Relaxed structures from a DFT study of interstitial C in a stack of amorphous Al2O3 between Mo(110) electrodes with 6.2 more O per nm²

They can include metastable forms and reference structures, such as a clean host or a free molecule. Learned potentials proposed many of the starting structures, and made any amorphous part.

A periodic cell (Al66CMo80O113), relaxed in r2SCAN:
260
Lattice="10.3305 0 0 -0.961 10.8722 0 -0.2995 -0.2662 28.168" pbc="T T T"
Mo 1.645 2.436 0.004
Mo 9.408 2.968 0.023
Mo 6.528 3.812 0.005
Mo 8.828 5.816 0.027
Mo 6.921 1.109 0.105
Mo 4.286 1.666 0.096
Mo 1.092 5.269 0.095
Mo 3.453 9.926 0.052
Mo 0.849 10.601 0.085
Mo 3.611 7.241 0.171
Mo -0.42 9.559 2.122
Mo 7.295 10.165 2.124
Mo 2.978 0.707 2.21
Mo 0.323 1.386 2.245
Mo 7.977 2.013 2.207
Mo 5.351 2.718 2.24
Mo 2.709 3.428 2.161
Mo 0.037 4.072 2.235
Mo 7.726 4.782 2.186
Mo 5.102 5.435 2.243
Mo 2.463 6.133 2.205
Mo -0.192 6.872 2.214
Mo 7.483 7.515 2.167
Mo 4.872 8.162 2.194
Mo 4.654 10.816 2.242
Mo 2.185 8.866 2.263
Mo 9.429 0.376 4.414
Mo 4.169 1.703 4.443
Mo 1.524 2.409 4.43
Mo 9.204 3.102 4.443
Mo 3.929 4.436 4.425
Mo 1.278 5.144 4.43
Mo 8.955 5.801 4.449
Mo 6.325 6.486 4.421
Mo 1.031 7.849 4.399
Mo 8.697 8.539 4.408
Mo 0.784 10.555 4.434
Mo 6.82 1.024 4.452
Mo 6.576 3.732 4.457
Mo 3.684 7.173 4.451
Mo 6.079 9.211 4.463
Mo 3.462 9.867 4.463
Mo 5.356 2.702 6.624
Mo 2.719 3.393 6.639
Mo 5.107 5.444 6.636
Mo 2.475 6.096 6.628
Mo 7.505 7.524 6.61
Mo -0.405 9.566 6.583
Mo 2.981 0.667 6.694
Mo 0.317 1.381 6.655
Mo 0.061 4.093 6.682
Mo 7.754 4.789 6.67
Mo -0.18 6.828 6.668
Mo 2.255 8.816 6.686
Mo 7.253 10.202 6.721
Mo 5.643 -0.054 6.794
Mo 7.973 2.03 6.771
Mo 4.907 8.112 6.762
Mo 9.574 0.505 8.783
Mo 6.579 3.632 8.754
Mo 8.865 5.986 8.754
Mo 6.192 6.212 8.839
Mo 1.029 7.914 8.759
Mo 8.899 8.674 8.819
Mo 4.22 1.595 8.873
C 8.01 2.02 8.934
Mo 1.597 2.361 8.888
Mo 3.958 4.229 8.857
Mo 1.4 5.152 8.862
Mo 3.503 9.641 8.948
Mo 0.903 10.514 8.858
Mo 9.432 3.434 8.967
Mo 3.586 7.042 9.005
Mo 6.375 9.114 8.985
Mo 6.72 0.649 9.517
O 7.531 7.46 10.036
O -0.252 5.04 10.146
O 2.591 1.088 10.184
O 4.585 5.689 10.235
O 4.861 0.299 10.341
O 0.087 2.216 10.348
O 2.359 3.852 10.252
O 1.725 6.678 10.253
O 4.212 8.38 10.459
O 6.526 4.227 10.927
O 6.245 9.971 10.855
Al 0.236 6.549 11.395
O 7.21 1.487 11.609
Al 3.608 0.383 11.66
Al 5.287 5.174 11.821
Al 7.597 7.301 11.827
Al 2.696 3.293 11.863
Al 8.047 0.005 12.107
Al -0.091 2.158 12.092
Al 7.294 3.142 12.054
O 8.908 6.208 12.134
O 0.424 8.21 12.126
O 3.941 2.079 12.17
O 5.901 6.838 12.239
O 9.802 0.447 12.276
Al 4.571 8.199 12.323
O 8.074 8.904 12.44
O 1.221 10.477 12.417
O 8.993 3.374 12.53
Al -0.466 9.774 12.53
O 3.665 4.628 12.64
O 0.885 5.5 12.71
O 3.634 9.925 12.655
O 3.053 7.328 12.755
O 1.389 2.74 12.931
Al 1.981 8.834 12.853
O 6.05 3.829 13.308
Al 9.555 4.911 13.362
Al 2.479 5.799 13.415
Al 4.667 2.655 13.674
O 6.597 10.562 13.81
O 5.055 8.571 14.129
Al 4.756 10.427 14.129
Al 7.781 9.311 14.181
O 5.571 1.339 14.305
O 8.132 5.354 14.409
O -0.814 9.647 14.363
O 1.717 8.636 14.572
Al 1.718 3.218 14.774
O 0.054 4.087 14.814
O 3.364 2.491 14.883
Al 6.752 4.319 14.916
O 2.242 5.085 15.034
O 7.402 7.91 15.106
O 7.973 3.046 15.434
O -0.2 6.941 15.443
Al 0.162 8.712 15.521
O 5.87 5.831 15.648
Al 8.4 6.557 15.621
Al 5.6 7.686 15.62
O 3.682 10.467 15.613
Al 2.825 9.009 15.893
Al 4.667 1.474 15.974
O 5.546 3.37 16.092
Al 0.795 5.573 16.113
O 0.944 2.314 16.226
Al 9.588 3.167 16.252
O 3.894 7.692 16.341
O 1.373 9.274 16.847
Al 7.097 2.624 16.921
O 6.329 9.117 17.016
O 9.213 9.105 17.028
O 6.151 1.123 17.096
O -0.455 4.711 17.159
Al 5.561 4.942 17.23
O 8.086 6.636 17.342
O 1.706 6.397 17.443
O 3.464 1.374 17.472
O 8.756 2.123 17.591
Al 1.729 1.709 17.669
Al 7.767 8.338 17.685
O 7.104 4.221 17.813
Al 3.56 6.688 17.77
O 3.849 4.808 17.908
Al 5.688 10.498 17.904
O 5.416 6.623 18.113
Al 0.203 9.569 18.053
Al 8.668 5.235 18.499
O 1.142 0.331 18.633
O 4.179 9.91 18.591
Al 4.158 0.491 18.845
O 1.669 2.981 18.931
Al 1.121 6.821 19.076
Al 2.958 4.159 19.249
O 7.556 0.321 19.3
Al 8.474 1.937 19.325
O 2.953 7.576 19.27
O -0.532 6.363 19.491
O 7.565 8.194 19.489
O 0.32 8.553 19.466
Al 6.263 6.851 19.626
O 9.25 3.784 19.71
O 7.45 5.644 19.916
O 2.17 10.348 19.899
O 5.102 1.35 19.98
O 2.039 5.478 20.038
Al 3.383 9.095 20.149
Al 0.432 3.053 20.194
O 9.965 1.43 20.333
O 7.156 2.724 20.297
Al 9.164 7.86 20.382
Al 1.497 -0.146 20.47
O 3.794 3.509 20.656
Al 6.474 0.391 20.793
O 4.92 6.629 20.755
Al 7.734 4.286 20.945
Al 5.445 2.795 21.043
Al 3.15 6.544 20.971
O 4.754 9.638 21.155
O -0.853 9.817 21.293
O 2.604 8.094 21.678
Al 9.493 0.482 21.841
O 1.989 0.805 21.831
O 1.098 3.535 21.798
O 6.102 4.373 21.869
O 6.916 10.565 21.932
O 6.023 1.517 22.216
Al 2.885 3.789 22.211
O 9.07 7.525 22.179
O 8.866 4.703 22.287
O 3.437 5.479 22.419
Al 5.313 5.903 22.422
O 8.91 2.107 22.46
Al 5.873 9.185 22.453
O 6.268 7.478 22.672
Al -0.366 3.456 22.829
Al -0.991 9.147 23.122
Al 3.004 0.878 23.212
Al 7.368 1.926 23.226
O 3.667 2.575 23.225
Al 8.921 6.134 23.283
Al 2.213 8.536 23.335
O -0.14 0.121 23.491
O 2.845 10.168 23.66
O 0.514 8.566 23.863
O 5.354 9.214 24.164
O 7.1 3.3 24.301
O 0.035 5.783 24.278
O 5.152 5.882 24.314
O 7.931 8.978 24.323
O 0.149 3.018 24.411
O 7.61 6.134 24.44
Al 6.608 7.688 24.548
O 7.382 0.839 24.609
O 2.516 7.297 24.592
Al 0.485 1.256 24.742
O 2.212 1.299 24.761
O 2.569 4.317 24.864
Al 4.141 10.266 24.943
Al 3.496 5.857 25.029
Al 6.46 4.797 25.053
Al 3.543 2.663 25.16
Al 0.697 7.264 25.198
Al 7.544 10.502 25.229
O 4.849 1.133 25.288
Al 0.828 4.452 25.349
Al 6.307 2.141 25.486
O 5.131 3.566 25.738
O 9.912 0.429 25.997
O 1.198 5.975 26.447
O 6.595 7.739 26.443
O -0.354 8.092 26.452
O 4.145 9.441 26.49
O 4.071 5.891 26.744
O 0.364 3.482 26.849
O 7.039 4.992 26.806
O 7.318 2.312 26.936
O 6.774 10.407 26.897
O 2.983 2.636 26.951
Mo 8.393 7.932 27.876
Mo 5.889 6.368 27.957
Mo 5.691 8.933 27.966
Mo 9.386 0.26 28.07
Mo 3.831 4.247 28.139
Mo 0.705 7.531 28.154

A periodic cell (Al66CMo80O113), relaxed in r2SCAN:
260
Lattice="10.3305 0 0 -0.961 10.8722 0 -0.2995 -0.2662 28.168" pbc="T T T"
Mo 1.62 2.453 0.007
Mo 9.387 2.973 0.023
Mo 6.508 3.825 0.006
Mo 8.812 5.828 0.027
Mo 6.896 1.12 0.109
Mo 4.265 1.68 0.101
Mo 1.067 5.284 0.098
Mo 3.432 9.933 0.055
Mo 0.836 10.617 0.091
Mo 3.588 7.253 0.179
Mo -0.442 9.576 2.129
Mo 7.28 10.181 2.126
Mo 2.952 0.726 2.208
Mo 0.302 1.403 2.248
Mo 7.955 2.027 2.212
Mo 5.328 2.735 2.246
Mo 2.689 3.45 2.169
Mo 0.014 4.089 2.246
Mo 7.702 4.799 2.182
Mo 5.082 5.451 2.246
Mo 2.437 6.154 2.217
Mo -0.217 6.89 2.222
Mo 7.462 7.531 2.167
Mo 4.851 8.177 2.193
Mo 4.631 10.834 2.245
Mo 2.162 8.884 2.271
Mo 9.402 0.391 4.425
Mo 6.802 1.04 4.443
Mo 1.502 2.422 4.434
Mo 9.182 3.129 4.438
Mo 3.898 4.456 4.432
Mo 1.246 5.171 4.438
Mo 6.305 6.495 4.411
Mo 3.651 7.189 4.446
Mo 0.994 7.869 4.415
Mo 8.671 8.558 4.425
Mo 3.42 9.888 4.45
Mo 0.754 10.568 4.45
Mo 4.145 1.719 4.45
Mo 6.555 3.746 4.461
Mo 8.923 5.828 4.458
Mo 6.05 9.223 4.459
Mo 0.309 1.416 6.64
Mo 5.345 2.709 6.63
Mo 2.7 3.417 6.644
Mo 5.068 5.439 6.627
Mo 2.436 6.131 6.645
Mo 7.472 7.558 6.636
Mo -0.463 9.6 6.637
Mo 2.962 0.68 6.71
Mo 0.039 4.135 6.682
Mo 7.733 4.818 6.677
Mo -0.23 6.885 6.706
Mo 4.853 8.115 6.691
Mo 2.211 8.837 6.705
Mo 7.238 10.214 6.719
Mo 5.619 -0.048 6.791
Mo 7.975 2.037 6.754
Mo 6.59 3.64 8.771
Mo 8.81 6.027 8.772
Mo 6.144 6.195 8.821
Mo 0.96 7.981 8.8
Mo 9.65 0.614 8.862
Mo 4.195 1.635 8.858
C 8.045 2.098 8.895
Mo 1.577 2.378 8.902
Mo 3.956 4.237 8.863
Mo 1.392 5.186 8.865
Mo 8.717 8.843 8.928
Mo 0.901 10.543 8.883
Mo 9.433 3.517 8.973
Mo 6.036 8.821 8.964
Mo 3.481 9.641 8.956
Mo 6.718 0.682 9.139
Mo 3.568 7.08 9.064
O 7.486 7.397 10.059
O 2.621 1.125 10.211
O -0.255 5.107 10.164
O 7.115 10.212 10.229
O 4.962 0.309 10.268
O 2.348 3.866 10.255
O 4.594 5.683 10.267
O 1.748 6.71 10.25
O 0.062 2.235 10.357
O 4.524 8.465 10.529
O 6.524 4.144 10.937
Al 0.25 6.538 11.406
Al 3.69 0.357 11.617
O 7.234 1.399 11.603
Al 2.732 3.239 11.837
Al 5.31 5.109 11.836
Al 7.597 7.24 11.838
Al 8.16 -0.042 11.956
Al -0.07 2.159 12.108
Al 7.297 3.045 12.059
O 0.448 8.202 12.121
O 3.993 2.045 12.17
O 8.931 6.203 12.17
O 9.881 0.434 12.273
O 5.923 6.762 12.305
Al 4.61 8.116 12.404
O 8.036 8.892 12.361
O 1.289 10.463 12.4
O 8.994 3.349 12.54
Al -0.399 9.78 12.509
O 3.677 4.582 12.641
O 3.689 9.901 12.635
O 0.897 5.482 12.71
O 3.065 7.294 12.734
Al 2.017 8.82 12.839
O 1.42 2.725 12.926
O 6.067 3.803 13.313
Al 9.562 4.889 13.368
Al 2.493 5.757 13.405
Al 4.687 2.632 13.682
O 6.591 10.502 13.657
Al 7.782 9.285 14.113
Al 4.784 10.424 14.1
O 5.059 8.546 14.159
O 5.611 1.33 14.317
O -0.809 9.605 14.315
O 8.147 5.335 14.422
O 1.739 8.622 14.555
Al 1.74 3.2 14.772
O 0.071 4.068 14.811
O 3.383 2.462 14.884
Al 6.768 4.304 14.919
O 2.26 5.064 15.032
O 7.417 7.907 15.083
O 7.988 3.026 15.436
O -0.183 6.929 15.436
Al 0.175 8.7 15.501
Al 8.413 6.556 15.613
O 3.704 10.454 15.594
O 5.889 5.822 15.654
Al 5.621 7.677 15.655
Al 2.843 8.999 15.881
Al 4.686 1.451 15.976
O 5.561 3.36 16.097
Al 0.809 5.559 16.109
O 0.959 2.299 16.222
Al 9.603 3.154 16.252
O 3.904 7.684 16.351
O 1.385 9.271 16.825
Al 7.111 2.611 16.923
O 6.341 9.1 17.017
O 9.229 9.105 17.008
O 6.168 1.108 17.098
O -0.44 4.699 17.158
Al 5.575 4.931 17.232
O 8.104 6.634 17.335
O 1.716 6.384 17.441
O 3.479 1.359 17.471
O 8.771 2.112 17.594
Al 1.745 1.7 17.665
Al 7.792 8.336 17.683
O 7.122 4.213 17.81
Al 3.568 6.678 17.775
O 3.863 4.799 17.912
Al 5.7 10.484 17.911
Al 0.222 9.56 18.039
O 5.429 6.617 18.11
Al 8.678 5.226 18.497
O 1.149 0.322 18.621
O 4.189 9.901 18.597
Al 4.166 0.481 18.85
O 1.682 2.97 18.931
Al 1.125 6.808 19.072
Al 2.969 4.15 19.25
O 7.566 0.314 19.304
Al 8.486 1.933 19.328
O 2.96 7.569 19.272
O 0.326 8.532 19.442
O -0.525 6.346 19.498
O 7.579 8.189 19.484
Al 6.273 6.849 19.624
O 9.259 3.771 19.71
O 7.456 5.636 19.91
O 2.167 10.341 19.896
O 5.108 1.344 19.982
O 2.048 5.469 20.034
Al 0.445 3.049 20.196
Al 3.382 9.089 20.157
O -0.345 1.419 20.333
O 7.161 2.721 20.294
Al 9.177 7.856 20.38
Al 1.494 -0.124 20.463
O 3.8 3.502 20.659
Al 6.481 0.387 20.796
O 4.928 6.627 20.752
Al 7.738 4.283 20.944
Al 5.451 2.791 21.044
Al 3.156 6.54 20.967
O 4.753 9.639 21.162
O -0.839 9.811 21.284
O 2.606 8.088 21.678
Al 9.499 0.476 21.841
O 1.999 0.819 21.823
O 1.103 3.537 21.799
O 6.107 4.373 21.869
O 6.923 10.558 21.931
O 6.032 1.517 22.217
Al 2.89 3.787 22.213
O 9.067 7.523 22.177
O 8.869 4.701 22.286
O 3.443 5.477 22.415
Al 5.315 5.903 22.423
O 8.916 2.105 22.453
Al 5.873 9.187 22.46
O 6.262 7.48 22.677
Al -0.361 3.455 22.83
Al -0.993 9.145 23.122
Al 3.003 0.879 23.214
Al 7.376 1.932 23.227
O 3.668 2.575 23.23
Al 8.917 6.133 23.283
Al 2.208 8.531 23.335
O -0.127 0.117 23.483
O 2.837 10.165 23.659
O 0.509 8.561 23.864
O 5.353 9.223 24.171
O 7.104 3.305 24.301
O 0.031 5.781 24.277
O 5.147 5.888 24.319
O 7.926 8.98 24.322
O 0.146 3.013 24.413
O 7.607 6.135 24.441
O 7.39 0.848 24.609
O 2.511 7.296 24.594
Al 6.603 7.686 24.552
Al 0.481 1.249 24.744
O 2.21 1.299 24.763
O 2.562 4.32 24.862
Al 4.129 10.264 24.947
Al 3.491 5.858 25.035
Al 6.454 4.798 25.053
Al 3.538 2.668 25.162
Al 0.688 7.263 25.201
Al 7.529 10.498 25.236
O 4.848 1.131 25.287
Al 0.821 4.453 25.35
Al 6.302 2.143 25.481
O 5.125 3.567 25.725
O 9.906 0.418 25.995
O 1.188 5.977 26.449
O 6.581 7.747 26.445
O -0.375 8.085 26.45
O 4.125 9.44 26.494
O 7.021 5 26.807
O 4.054 5.895 26.753
O 7.298 2.32 26.94
O 0.339 3.498 26.852
O 6.755 10.417 26.9
O 2.967 2.649 26.953
Mo 8.369 7.94 27.878
Mo 5.869 6.375 27.961
Mo 5.67 8.941 27.97
Mo 9.365 0.271 28.072
Mo 3.803 4.255 28.155
Mo 0.682 7.547 28.156

A periodic cell (Al66CMo80O113), relaxed in r2SCAN:
260
Lattice="10.3305 0 0 -0.961 10.8722 0 -0.2995 -0.2662 28.168" pbc="T T T"
Mo 1.626 2.427 0.015
Mo 9.388 2.949 0.023
Mo 6.503 3.794 0.004
Mo 8.808 5.798 0.034
Mo 0.984 7.78 0.002
Mo 6.899 1.098 0.114
Mo 4.265 1.651 0.101
Mo 1.068 5.249 0.111
Mo 3.436 9.907 0.062
Mo 0.836 10.588 0.102
Mo 3.587 7.22 0.182
Mo -0.442 9.542 2.131
Mo 7.278 10.148 2.139
Mo 2.955 0.693 2.219
Mo 7.955 1.995 2.216
Mo 5.336 2.71 2.25
Mo 2.692 3.407 2.179
Mo 7.709 4.772 2.193
Mo 5.078 5.419 2.245
Mo 2.443 6.115 2.222
Mo -0.207 6.858 2.233
Mo 7.465 7.501 2.175
Mo 4.852 8.144 2.2
Mo 0.301 1.371 2.256
Mo 0.016 4.049 2.25
Mo 2.166 8.851 2.277
Mo 4.631 10.804 2.254
Mo 9.412 0.349 4.431
Mo 3.905 4.421 4.446
Mo 6.306 6.464 4.422
Mo 1.009 7.832 4.422
Mo 8.677 8.516 4.429
Mo 0.766 10.532 4.45
Mo 6.818 1.021 4.472
Mo 4.145 1.682 4.474
Mo 1.492 2.387 4.456
Mo 9.18 3.086 4.463
Mo 6.548 3.708 4.465
Mo 1.249 5.127 4.456
Mo 8.929 5.773 4.453
Mo 3.657 7.15 4.46
Mo 6.052 9.196 4.463
Mo 3.441 9.852 4.46
Mo 5.066 5.393 6.633
Mo 7.471 7.492 6.594
Mo -0.43 9.546 6.606
Mo 2.989 0.681 6.681
Mo 0.288 1.362 6.684
Mo 7.988 1.987 6.749
Mo 5.386 2.678 6.68
Mo 2.689 3.384 6.655
Mo 0.031 4.06 6.714
Mo 7.722 4.752 6.681
Mo 2.444 6.093 6.663
Mo -0.212 6.801 6.698
Mo 4.867 8.106 6.716
Mo 2.234 8.807 6.709
Mo 7.249 10.185 6.759
Mo 4.671 10.791 6.8
Mo 4.187 1.627 8.843
Mo 3.962 4.259 8.845
Mo 8.848 5.877 8.764
Mo 6.191 6.232 8.786
Mo 1.013 7.903 8.808
Mo 8.795 8.57 8.849
Mo 1.537 2.311 8.905
Mo 9.227 3.223 8.915
Mo 6.628 3.606 8.933
Mo 1.347 5.104 8.863
Mo 0.888 10.507 8.87
Mo 9.597 0.415 8.954
Mo 6.106 8.85 8.973
Mo 3.534 9.695 8.956
Mo 3.587 7.105 9.073
Mo 6.837 1.069 9.169
O -0.298 4.929 10.129
O 7.433 7.435 10.076
C -0.487 9.703 10.1
O 5.001 0.352 10.247
O 2.634 1.123 10.201
O 2.321 3.824 10.236
O 4.6 5.703 10.241
O 6.911 10.441 10.21
O -0.047 2.119 10.321
O 1.733 6.626 10.253
O 4.513 8.487 10.507
O 6.523 4.235 10.963
Al 0.241 6.522 11.41
Al 3.721 0.377 11.62
O 7.202 1.525 11.553
Al 2.715 3.254 11.836
Al 5.267 5.169 11.845
Al 7.567 7.266 11.851
Al 8.096 0.041 11.962
Al -0.105 2.169 12.107
Al 7.292 3.141 12.1
O 8.91 6.206 12.123
O 3.991 2.076 12.166
O 0.473 8.138 12.159
Al -0.411 9.785 12.204
O 9.804 0.485 12.332
O 5.891 6.797 12.315
O 7.92 8.932 12.313
Al 4.604 8.174 12.417
O 1.326 10.451 12.358
O 8.989 3.387 12.55
O 3.652 4.614 12.623
O 3.733 9.942 12.621
O 0.885 5.467 12.704
O 3.071 7.318 12.713
Al 1.987 8.826 12.841
O 1.398 2.737 12.907
O 6.047 3.857 13.328
Al 9.557 4.915 13.377
Al 2.475 5.795 13.399
Al 4.675 2.668 13.682
O 6.57 10.566 13.664
Al 7.815 9.352 14.059
Al 4.781 10.461 14.112
O 5.038 8.588 14.173
O -0.779 9.599 14.204
O 5.602 1.374 14.321
O 8.139 5.387 14.409
O 1.777 8.62 14.555
Al 1.722 3.227 14.77
O 0.062 4.093 14.814
O 3.371 2.505 14.88
Al 6.759 4.361 14.934
O 2.247 5.101 15.027
O 7.416 7.973 15.047
O 7.98 3.085 15.443
O -0.183 6.964 15.424
Al 0.18 8.741 15.419
Al 8.406 6.625 15.59
O 3.696 10.496 15.601
O 5.894 5.874 15.668
Al 5.629 7.736 15.654
Al 2.847 9.032 15.887
Al 4.681 1.49 15.979
O 5.554 3.406 16.108
Al 0.806 5.605 16.114
O 0.956 2.331 16.231
Al 9.6 3.192 16.26
O 3.912 7.726 16.368
O 1.361 9.317 16.79
Al 7.105 2.657 16.927
O 6.33 9.121 17.009
O 9.194 9.152 16.986
O 6.169 1.146 17.097
O -0.431 4.737 17.166
Al 5.576 4.974 17.244
O 8.101 6.673 17.319
O 1.717 6.431 17.444
O 3.483 1.394 17.476
O 8.764 2.15 17.594
Al 1.747 1.727 17.672
Al 7.781 8.368 17.683
O 7.12 4.255 17.822
Al 3.571 6.71 17.777
O 3.857 4.834 17.916
Al 5.702 10.514 17.898
Al 0.19 9.604 17.994
O 5.426 6.645 18.132
Al 8.687 5.275 18.495
O 1.163 0.346 18.63
O 4.2 9.923 18.589
Al 4.178 0.508 18.846
O 1.679 2.998 18.933
Al 1.14 6.859 19.077
O 7.565 0.33 19.298
Al 8.476 1.948 19.322
Al 2.963 4.179 19.251
O 2.955 7.596 19.278
O -0.521 6.441 19.479
O 7.566 8.227 19.486
O 0.327 8.648 19.464
Al 6.273 6.878 19.639
O 9.271 3.827 19.715
O 7.473 5.68 19.923
O 2.214 10.365 19.908
O 5.126 1.367 19.975
O 2.041 5.498 20.041
Al 3.41 9.107 20.148
Al 0.436 3.051 20.189
O 9.945 1.444 20.325
O 7.173 2.749 20.29
Al 9.162 7.922 20.397
Al 0.556 10.624 20.445
O 3.806 3.52 20.654
Al 6.487 0.398 20.795
O 4.922 6.647 20.764
Al 7.756 4.309 20.935
Al 5.466 2.812 21.034
Al 3.152 6.553 20.983
O 4.768 9.646 21.164
O -0.883 9.79 21.293
O 2.599 8.099 21.687
Al 9.512 0.484 21.836
O 1.951 0.731 21.823
O 1.11 3.522 21.797
O 6.115 4.391 21.864
O 6.922 10.576 21.942
O 6.037 1.535 22.21
Al 2.893 3.787 22.207
O 9.065 7.523 22.192
O 8.877 4.701 22.294
O 3.443 5.478 22.425
Al 5.319 5.91 22.425
O 8.927 2.103 22.471
Al 5.879 9.197 22.469
O 6.265 7.486 22.686
Al -0.353 3.455 22.83
Al -1.004 9.14 23.141
Al 2.971 0.857 23.2
Al 7.381 1.925 23.227
O 3.645 2.552 23.219
Al 8.921 6.13 23.291
Al 2.202 8.529 23.346
O -0.143 0.108 23.496
O 2.832 10.161 23.669
O 0.504 8.558 23.881
O 5.35 9.221 24.178
O 7.096 3.296 24.304
O 0.033 5.775 24.291
O 5.151 5.881 24.323
O 7.92 8.972 24.34
O 0.149 3.012 24.417
O 7.608 6.128 24.447
O 7.38 0.84 24.613
O 2.508 7.287 24.604
Al 6.6 7.679 24.558
Al 0.471 1.246 24.748
O 2.2 1.284 24.762
O 2.566 4.307 24.872
Al 3.493 5.847 25.032
Al 4.124 10.26 24.952
Al 6.457 4.791 25.056
Al 3.532 2.644 25.16
Al 0.689 7.253 25.212
Al 7.525 10.495 25.24
O 4.841 1.126 25.299
Al 0.824 4.442 25.359
Al 6.301 2.134 25.482
O 5.124 3.556 25.744
O 9.897 0.421 26.004
O 1.186 5.962 26.465
O 6.579 7.726 26.453
O -0.373 8.071 26.467
O 4.126 9.436 26.501
O 7.028 4.979 26.812
O 4.057 5.88 26.752
O 7.302 2.294 26.941
O 0.344 3.471 26.857
O 6.758 10.396 26.909
O 2.966 2.623 26.957
Mo 8.374 7.914 27.888
Mo 5.871 6.353 27.965
Mo 5.674 8.918 27.976
Mo 9.37 0.251 28.078
Mo 3.807 4.235 28.148
